Relaxed structures from a DFT study of Ru(CO)4 adsorbed on Ru/Si-terminated CsCl-type RuSi(110) precovered with 10.3 H per nm²

They can include metastable forms and reference structures, such as a clean host or a free molecule. Learned potentials proposed many of the starting structures, and made any amorphous part.

A slab (H10Ru32Si32), relaxed in rev-vdW-DF2 with the first 32 atoms held:
74
Lattice="10.1525 0 0 -3.3842 9.5719 0 0 0 22.5" pbc="T T F"
Ru 0.846 1.196 6
Si 3.384 1.196 6
Ru 5.922 1.196 6
Si 8.46 1.196 6
Si 0 3.59 6
Ru 2.538 3.59 6
Si 5.076 3.59 6
Ru 7.614 3.59 6
Ru -0.846 5.982 6
Si 1.692 5.982 6
Ru 4.23 5.982 6
Si 6.768 5.982 6
Si -1.692 8.375 6
Ru 0.846 8.375 6
Si 3.384 8.375 6
Ru 5.922 8.375 6
Si 0 0 8.072
Ru 2.538 0 8.072
Si 5.076 0 8.072
Ru 7.614 0 8.072
Ru -0.846 2.393 8.072
Si 1.692 2.393 8.072
Ru 4.23 2.393 8.072
Si 6.768 2.393 8.072
Si -1.692 4.786 8.072
Ru 0.846 4.786 8.072
Si 3.384 4.786 8.072
Ru 5.922 4.786 8.072
Ru -2.538 7.179 8.072
Si 0 7.179 8.072
Ru 2.538 7.179 8.072
Si 5.076 7.179 8.072
Ru 0.856 1.191 10.129
Ru 5.897 1.212 10.096
Ru 2.532 3.594 10.116
Ru 7.606 3.597 10.129
Ru -0.841 5.979 10.115
Ru 5.946 8.356 10.096
Si 3.369 1.194 10.194
Si 8.436 1.161 10.151
Si 0.001 3.59 10.193
Si 5.088 3.592 10.197
Si 1.705 6.001 10.208
Ru 4.229 5.981 10.162
Si 6.771 5.967 10.195
Si -1.694 8.387 10.197
Ru 0.845 8.374 10.161
Si 3.396 8.391 10.18
Ru 7.623 0.012 12.109
Si 5.098 0.027 12.211
Si 1.693 2.418 12.246
Ru 4.232 2.387 12.191
Ru 9.283 2.357 12.167
Si 3.35 4.742 12.221
Si -1.67 4.795 12.246
Ru 0.849 4.794 12.195
Si -0.03 7.134 12.219
Si 5.094 7.208 12.212
Ru 7.609 7.179 12.192
Si 0.009 0.019 12.256
Ru 2.534 0 12.263
Si 6.783 2.407 12.257
Ru 5.924 4.781 12.263
Ru 2.564 7.216 12.269
H 1.797 0.525 13.627
H 6.663 4.261 13.629
H 5.167 5.304 13.611
H 3.34 6.727 13.622
H 1.844 7.8 13.617
H -0.108 9.031 13.611
H 9.245 2.315 13.801
H 4.072 2.498 13.819
H 0.844 4.787 13.83
H -2.379 7.062 13.819

A slab (H10Ru32Si32), relaxed in rev-vdW-DF2 with the first 32 atoms held:
74
Lattice="10.1525 0 0 -3.3842 9.5719 0 0 0 22.5" pbc="T T F"
Ru 0.846 1.196 6
Si 3.384 1.196 6
Ru 5.922 1.196 6
Si 8.46 1.196 6
Si 0 3.59 6
Ru 2.538 3.59 6
Si 5.076 3.59 6
Ru 7.614 3.59 6
Ru -0.846 5.982 6
Si 1.692 5.982 6
Ru 4.23 5.982 6
Si 6.768 5.982 6
Si -1.692 8.375 6
Ru 0.846 8.375 6
Si 3.384 8.375 6
Ru 5.922 8.375 6
Si 0 0 8.072
Ru 2.538 0 8.072
Si 5.076 0 8.072
Ru 7.614 0 8.072
Ru -0.846 2.393 8.072
Si 1.692 2.393 8.072
Ru 4.23 2.393 8.072
Si 6.768 2.393 8.072
Si -1.692 4.786 8.072
Ru 0.846 4.786 8.072
Si 3.384 4.786 8.072
Ru 5.922 4.786 8.072
Ru -2.538 7.179 8.072
Si 0 7.179 8.072
Ru 2.538 7.179 8.072
Si 5.076 7.179 8.072
Ru 0.846 1.196 10.101
Ru 5.922 1.197 10.111
Ru 2.539 3.591 10.11
Ru 7.604 3.597 10.134
Ru -0.846 5.983 10.111
Ru 0.857 8.368 10.134
Ru 5.921 8.374 10.11
Si 3.376 1.209 10.175
Si 8.469 1.184 10.175
Si 0.014 3.586 10.175
Si 5.092 3.599 10.202
Si 1.695 6 10.202
Ru 4.23 5.982 10.172
Si 6.765 5.964 10.202
Si -1.707 8.379 10.175
Si 3.368 8.366 10.202
Ru 2.538 0 12.166
Si 5.084 0.022 12.247
Ru 7.616 0.003 12.182
Ru -0.846 2.393 12.165
Ru 4.228 2.39 12.181
Si 6.76 2.371 12.246
Si 3.353 4.743 12.223
Si -1.674 4.801 12.246
Ru 0.843 4.783 12.181
Ru -2.536 7.182 12.181
Si -0.018 7.164 12.247
Si 5.107 7.222 12.223
Si 0.011 0.016 12.308
Si 1.681 2.377 12.308
Ru 5.933 4.778 12.277
Ru 2.528 7.186 12.277
H 6.688 4.244 13.629
H 5.202 5.296 13.642
H 3.259 6.669 13.642
H 1.772 7.721 13.628
H 7.576 0.042 13.815
H 4.266 2.352 13.815
H 9.151 2.503 13.787
H 0.793 4.808 13.815
H -2.487 7.159 13.815
H -0.693 9.464 13.787

A slab (H10Ru32Si32), relaxed in rev-vdW-DF2 with the first 32 atoms held:
74
Lattice="10.1525 0 0 -3.3842 9.5719 0 0 0 22.5" pbc="T T F"
Ru 0.846 1.196 6
Si 3.384 1.196 6
Ru 5.922 1.196 6
Si 8.46 1.196 6
Si 0 3.59 6
Ru 2.538 3.59 6
Si 5.076 3.59 6
Ru 7.614 3.59 6
Ru -0.846 5.982 6
Si 1.692 5.982 6
Ru 4.23 5.982 6
Si 6.768 5.982 6
Si -1.692 8.375 6
Ru 0.846 8.375 6
Si 3.384 8.375 6
Ru 5.922 8.375 6
Si 0 0 8.072
Ru 2.538 0 8.072
Si 5.076 0 8.072
Ru 7.614 0 8.072
Ru -0.846 2.393 8.072
Si 1.692 2.393 8.072
Ru 4.23 2.393 8.072
Si 6.768 2.393 8.072
Si -1.692 4.786 8.072
Ru 0.846 4.786 8.072
Si 3.384 4.786 8.072
Ru 5.922 4.786 8.072
Ru -2.538 7.179 8.072
Si 0 7.179 8.072
Ru 2.538 7.179 8.072
Si 5.076 7.179 8.072
Ru 0.813 1.22 10.121
Ru 5.916 1.199 10.111
Ru 2.542 3.585 10.111
Ru -0.85 5.987 10.111
Ru 0.879 8.352 10.121
Ru 5.928 8.373 10.111
Si 3.366 1.17 10.161
Si 8.472 1.208 10.194
Si -0.008 3.575 10.194
Si 5.079 3.593 10.211
Ru 7.611 3.592 10.167
Si 1.7 5.997 10.194
Ru 4.234 5.98 10.167
Si 6.766 5.978 10.211
Si -1.673 8.402 10.16
Si 3.373 8.363 10.194
Ru 2.538 0 12.101
Si 5.098 0.031 12.249
Ru 7.614 0 12.171
Si 1.714 2.424 12.249
Ru 4.207 2.361 12.193
Si 6.738 2.354 12.222
Si 3.358 4.744 12.222
Si -1.666 4.828 12.221
Ru 0.846 4.786 12.171
Si -0.022 7.148 12.249
Ru -2.516 7.212 12.193
Si 5.107 7.218 12.222
Si 6.746 9.541 12.249
Ru -0.84 2.389 12.275
Ru 5.923 4.786 12.282
Ru 2.533 7.183 12.275
H -0.111 1.873 13.648
H 8.567 2.915 13.631
H 6.668 4.26 13.637
H 5.179 5.313 13.636
H 3.276 6.656 13.632
H 1.803 7.701 13.647
H 7.614 0 13.806
H 4.182 2.325 13.829
H 0.844 4.787 13.806
H -2.489 7.246 13.829

A slab (C4H10O4Ru33Si32), relaxed in rev-vdW-DF2 with the first 32 atoms held:
83
Lattice="10.1525 0 0 -3.3842 9.5719 0 0 0 22.5" pbc="T T F"
Ru 0.846 1.196 6
Si 3.384 1.196 6
Ru 5.922 1.196 6
Si 8.46 1.196 6
Si 0 3.59 6
Ru 2.538 3.59 6
Si 5.076 3.59 6
Ru 7.614 3.59 6
Ru -0.846 5.982 6
Si 1.692 5.982 6
Ru 4.23 5.982 6
Si 6.768 5.982 6
Si -1.692 8.375 6
Ru 0.846 8.375 6
Si 3.384 8.375 6
Ru 5.922 8.375 6
Si 0 0 8.072
Ru 2.538 0 8.072
Si 5.076 0 8.072
Ru 7.614 0 8.072
Ru -0.846 2.393 8.072
Si 1.692 2.393 8.072
Ru 4.23 2.393 8.072
Si 6.768 2.393 8.072
Si -1.692 4.786 8.072
Ru 0.846 4.786 8.072
Si 3.384 4.786 8.072
Ru 5.922 4.786 8.072
Ru -2.538 7.179 8.072
Si 0 7.179 8.072
Ru 2.538 7.179 8.072
Si 5.076 7.179 8.072
Ru 0.853 1.177 10.115
Ru 5.932 1.21 10.141
Ru 2.531 3.578 10.138
Ru 7.631 3.613 10.114
Ru -0.826 6.012 10.129
Ru 4.21 5.983 10.115
Ru 5.914 8.365 10.138
Si 3.372 1.199 10.182
Si 8.444 1.169 10.163
Si -0.013 3.619 10.182
Si 5.056 3.565 10.163
Si 1.695 5.984 10.195
Si 6.8 5.981 10.182
Si -1.691 8.379 10.195
Ru 0.852 8.383 10.155
Si 3.39 8.365 10.182
Ru 9.316 2.348 12.13
Ru 5.877 4.781 12.13
Ru 2.534 0.012 12.226
Si 1.674 2.375 12.2
Ru 4.232 2.37 12.243
Si 6.785 2.417 12.21
Ru 0.892 4.738 12.234
Si 3.371 4.779 12.209
Ru 2.551 7.178 12.226
Si 5.066 7.156 12.202
Ru 7.555 7.208 12.236
Si 1.691 9.57 12.162
Ru 4.208 9.566 12.243
Si 6.766 9.558 12.208
Si -0.006 7.169 12.252
Si 8.264 4.507 12.528
H 1.75 0.516 13.582
H 6.885 0.547 13.609
H 4.988 1.888 13.609
H 3.457 2.897 13.591
H 3.286 6.606 13.583
H 1.82 7.757 13.563
H 4.963 9.013 13.591
H -0.063 9.085 13.562
H -0.742 2.287 13.761
H 5.787 4.851 13.762
Ru -0.887 5.923 14.2
C 0.858 4.728 14.334
C 7.564 7.184 14.334
O 1.518 4.279 15.194
O 6.93 7.666 15.196
C 8.399 4.71 15.449
C 0.003 7.174 15.407
O 7.889 3.996 16.192
O 0.511 7.888 16.152

A slab (C4H10O4Ru33Si32), relaxed in rev-vdW-DF2 with the first 32 atoms held:
83
Lattice="10.1525 0 0 -3.3842 9.5719 0 0 0 22.5" pbc="T T F"
Ru 0.846 1.196 6
Si 3.384 1.196 6
Ru 5.922 1.196 6
Si 8.46 1.196 6
Si 0 3.59 6
Ru 2.538 3.59 6
Si 5.076 3.59 6
Ru 7.614 3.59 6
Ru -0.846 5.982 6
Si 1.692 5.982 6
Ru 4.23 5.982 6
Si 6.768 5.982 6
Si -1.692 8.375 6
Ru 0.846 8.375 6
Si 3.384 8.375 6
Ru 5.922 8.375 6
Si 0 0 8.072
Ru 2.538 0 8.072
Si 5.076 0 8.072
Ru 7.614 0 8.072
Ru -0.846 2.393 8.072
Si 1.692 2.393 8.072
Ru 4.23 2.393 8.072
Si 6.768 2.393 8.072
Si -1.692 4.786 8.072
Ru 0.846 4.786 8.072
Si 3.384 4.786 8.072
Ru 5.922 4.786 8.072
Ru -2.538 7.179 8.072
Si 0 7.179 8.072
Ru 2.538 7.179 8.072
Si 5.076 7.179 8.072
Ru 0.847 1.191 10.14
Ru 5.935 1.194 10.107
Ru 2.53 3.592 10.104
Si 5.055 3.585 10.147
Ru 7.646 3.588 10.127
Ru 4.222 5.983 10.112
Ru 5.912 8.374 10.144
Si 3.369 1.196 10.17
Si 8.452 1.196 10.171
Si 0 3.593 10.194
Ru -0.846 5.989 10.175
Si 1.703 5.973 10.196
Si 6.784 5.994 10.179
Si -1.685 8.377 10.201
Ru 0.847 8.369 10.16
Si 3.389 8.373 10.175
Ru 5.907 4.771 12.121
Ru 2.538 0.023 12.224
Si 5.075 0.038 12.174
Ru 7.579 0.023 12.234
Si 1.727 2.403 12.204
Ru 4.238 2.384 12.153
Si 6.747 2.416 12.195
Ru 9.315 2.359 12.21
Ru 0.911 4.734 12.231
Si 3.404 4.776 12.246
Si 5.072 7.148 12.208
Ru 2.567 7.177 12.219
Si 6.759 9.559 12.186
Si 8.366 4.705 12.319
Si 0.014 7.21 12.27
Ru 7.544 7.234 12.253
H -0.028 9.099 13.547
H 1.792 0.526 13.593
H 6.856 0.56 13.603
H -0.074 1.856 13.572
H 8.524 2.861 13.552
H 3.284 6.623 13.593
H 1.831 7.76 13.553
H 4.959 9.038 13.579
H 4.595 2.14 13.738
H 6.034 4.66 13.745
Ru -0.859 5.966 14.19
C 7.545 7.235 14.322
C 0.824 4.771 14.381
O 1.488 4.291 15.218
O 6.935 7.694 15.213
C 8.36 4.761 15.411
C -0.018 7.222 15.424
O 7.822 4.054 16.141
O 0.475 7.951 16.165

A slab (C4H10O4Ru33Si32), relaxed in rev-vdW-DF2 with the first 32 atoms held:
83
Lattice="10.1525 0 0 -3.3842 9.5719 0 0 0 22.5" pbc="T T F"
Ru 0.846 1.196 6
Si 3.384 1.196 6
Ru 5.922 1.196 6
Si 8.46 1.196 6
Si 0 3.59 6
Ru 2.538 3.59 6
Si 5.076 3.59 6
Ru 7.614 3.59 6
Ru -0.846 5.982 6
Si 1.692 5.982 6
Ru 4.23 5.982 6
Si 6.768 5.982 6
Si -1.692 8.375 6
Ru 0.846 8.375 6
Si 3.384 8.375 6
Ru 5.922 8.375 6
Si 0 0 8.072
Ru 2.538 0 8.072
Si 5.076 0 8.072
Ru 7.614 0 8.072
Ru -0.846 2.393 8.072
Si 1.692 2.393 8.072
Ru 4.23 2.393 8.072
Si 6.768 2.393 8.072
Si -1.692 4.786 8.072
Ru 0.846 4.786 8.072
Si 3.384 4.786 8.072
Ru 5.922 4.786 8.072
Ru -2.538 7.179 8.072
Si 0 7.179 8.072
Ru 2.538 7.179 8.072
Si 5.076 7.179 8.072
Ru 0.846 1.196 10.133
Ru 5.922 1.196 10.077
Ru 2.526 3.598 10.108
Ru 4.23 5.982 10.133
Ru 5.934 8.367 10.108
Si 3.378 1.186 10.164
Si 8.467 1.206 10.164
Si 0.002 3.588 10.201
Si 5.083 3.599 10.164
Ru 7.619 3.595 10.16
Ru -0.846 5.982 10.183
Si 1.694 5.981 10.202
Si 6.766 5.984 10.201
Si -1.694 8.376 10.202
Ru 0.842 8.369 10.161
Si 3.377 8.366 10.164
Ru 7.601 0.009 12.144
Ru 4.243 2.384 12.144
Ru 2.532 0.027 12.216
Si 5.112 0.05 12.212
Si 6.733 2.342 12.212
Si 1.72 2.407 12.208
Ru 9.313 2.365 12.216
Ru 0.92 4.733 12.248
Si 3.38 4.755 12.208
Ru 5.894 4.782 12.216
Ru 2.565 7.182 12.216
Si 5.08 7.209 12.208
Ru 7.54 7.231 12.249
Si 6.74 9.558 12.208
Si 8.425 4.736 12.276
Si 0.035 7.228 12.276
H 1.779 0.537 13.58
H -0.086 1.856 13.58
H 8.514 2.855 13.552
H 6.623 4.192 13.552
H 5.163 5.322 13.581
H 3.298 6.642 13.58
H 1.838 7.769 13.554
H -0.056 9.109 13.554
H 4.134 2.46 13.78
H 4.325 9.504 13.78
Ru -0.846 5.982 14.191
C 0.876 4.762 14.355
C 7.582 7.202 14.354
O 1.517 4.307 15.225
O 6.942 7.656 15.225
C 8.435 4.752 15.431
C 0.022 7.211 15.433
O 7.93 4.039 16.179
O 0.526 7.923 16.183

A slab (C4H10O4Ru33Si32), relaxed in rev-vdW-DF2 with the first 32 atoms held:
83
Lattice="10.1525 0 0 -3.3842 9.5719 0 0 0 22.5" pbc="T T F"
Ru 0.846 1.196 6
Si 3.384 1.196 6
Ru 5.922 1.196 6
Si 8.46 1.196 6
Si 0 3.59 6
Ru 2.538 3.59 6
Si 5.076 3.59 6
Ru 7.614 3.59 6
Ru -0.846 5.982 6
Si 1.692 5.982 6
Ru 4.23 5.982 6
Si 6.768 5.982 6
Si -1.692 8.375 6
Ru 0.846 8.375 6
Si 3.384 8.375 6
Ru 5.922 8.375 6
Si 0 0 8.072
Ru 2.538 0 8.072
Si 5.076 0 8.072
Ru 7.614 0 8.072
Ru -0.846 2.393 8.072
Si 1.692 2.393 8.072
Ru 4.23 2.393 8.072
Si 6.768 2.393 8.072
Si -1.692 4.786 8.072
Ru 0.846 4.786 8.072
Si 3.384 4.786 8.072
Ru 5.922 4.786 8.072
Ru -2.538 7.179 8.072
Si 0 7.179 8.072
Ru 2.538 7.179 8.072
Si 5.076 7.179 8.072
Ru 0.85 1.195 10.137
Si 3.386 1.217 10.139
Ru 5.951 1.175 10.1
Ru 2.502 3.615 10.099
Si 5.057 3.58 10.139
Ru 4.232 5.979 10.137
Ru 5.921 8.376 10.136
Si 8.46 1.189 10.169
Si -0.001 3.591 10.195
Ru 7.62 3.597 10.159
Ru -0.85 5.984 10.185
Si 1.69 5.982 10.195
Si 6.766 5.971 10.199
Si -1.683 8.38 10.2
Ru 0.841 8.367 10.16
Si 3.39 8.377 10.17
Ru 4.241 2.385 12.073
Si 5.074 0.018 12.18
Ru 7.591 0.015 12.244
Ru 2.558 0.053 12.217
Si 1.703 2.39 12.193
Si 6.75 2.389 12.179
Ru 9.307 2.358 12.208
Ru 0.924 4.728 12.25
Ru 5.878 4.75 12.216
Si 3.389 4.775 12.194
Ru 2.57 7.188 12.21
Si 5.085 7.196 12.185
Si 6.753 9.557 12.185
Si 8.433 4.756 12.261
Si 0.02 7.213 12.264
Ru 7.54 7.232 12.258
H 8.502 2.86 13.537
H 6.584 4.12 13.549
H 1.828 7.779 13.539
H 6.864 0.528 13.618
H 1.836 0.643 13.568
H -0.089 1.851 13.572
H 5.091 5.24 13.57
H 3.3 6.641 13.573
H 4.966 9.051 13.598
H -0.012 9.157 13.555
Ru -0.853 5.983 14.192
C 7.521 7.253 14.311
C 0.818 4.787 14.406
O 1.479 4.306 15.246
O 6.916 7.688 15.219
C 8.352 4.788 15.406
C -0.029 7.254 15.421
O 7.798 4.087 16.132
O 0.456 7.988 16.165

A slab (H10Ru32Si32), relaxed in rev-vdW-DF2 with the first 32 atoms held:
74
Lattice="10.1525 0 0 -3.3842 9.5719 0 0 0 22.5" pbc="T T F"
Ru 0.846 1.196 6
Si 3.384 1.196 6
Ru 5.922 1.196 6
Si 8.46 1.196 6
Si 0 3.59 6
Ru 2.538 3.59 6
Si 5.076 3.59 6
Ru 7.614 3.59 6
Ru -0.846 5.982 6
Si 1.692 5.982 6
Ru 4.23 5.982 6
Si 6.768 5.982 6
Si -1.692 8.375 6
Ru 0.846 8.375 6
Si 3.384 8.375 6
Ru 5.922 8.375 6
Si 0 0 8.072
Ru 2.538 0 8.072
Si 5.076 0 8.072
Ru 7.614 0 8.072
Ru -0.846 2.393 8.072
Si 1.692 2.393 8.072
Ru 4.23 2.393 8.072
Si 6.768 2.393 8.072
Si -1.692 4.786 8.072
Ru 0.846 4.786 8.072
Si 3.384 4.786 8.072
Ru 5.922 4.786 8.072
Ru -2.538 7.179 8.072
Si 0 7.179 8.072
Ru 2.538 7.179 8.072
Si 5.076 7.179 8.072
Ru 0.857 1.182 10.134
Si 0.009 3.626 10.142
Ru 2.567 3.563 10.141
Ru 7.619 3.596 10.112
Ru -0.84 5.991 10.072
Ru 4.213 5.988 10.134
Si 6.8 6.003 10.142
Ru 5.888 8.394 10.141
Si 3.376 1.196 10.21
Ru 5.927 1.204 10.17
Si 8.447 1.185 10.199
Si 5.07 3.573 10.199
Si 1.687 5.97 10.173
Si -1.702 8.367 10.173
Ru 0.846 8.376 10.164
Si 3.386 8.368 10.21
Ru 0.82 4.785 12.108
Ru -2.531 7.155 12.108
Si 0.006 0.009 12.197
Si 5.082 0.009 12.174
Ru -0.818 2.419 12.166
Si 1.672 2.375 12.218
Si 6.81 2.452 12.216
Si 3.39 4.794 12.197
Ru 5.938 4.821 12.166
Si -0.032 7.134 12.196
Si 5.066 7.154 12.218
Ru 4.223 2.385 12.293
Si 8.42 4.73 12.321
Ru 2.519 7.155 12.271
Ru -0.862 9.546 12.271
Ru 4.225 9.562 12.293
H 1.753 0.482 13.624
H 3.464 2.909 13.647
H 3.254 6.597 13.624
H 1.718 7.626 13.613
H -0.152 8.946 13.613
H 4.972 9.021 13.647
H 6.884 0.534 13.652
H 4.977 1.883 13.652
H -0.811 2.476 13.801
H 5.987 4.848 13.801
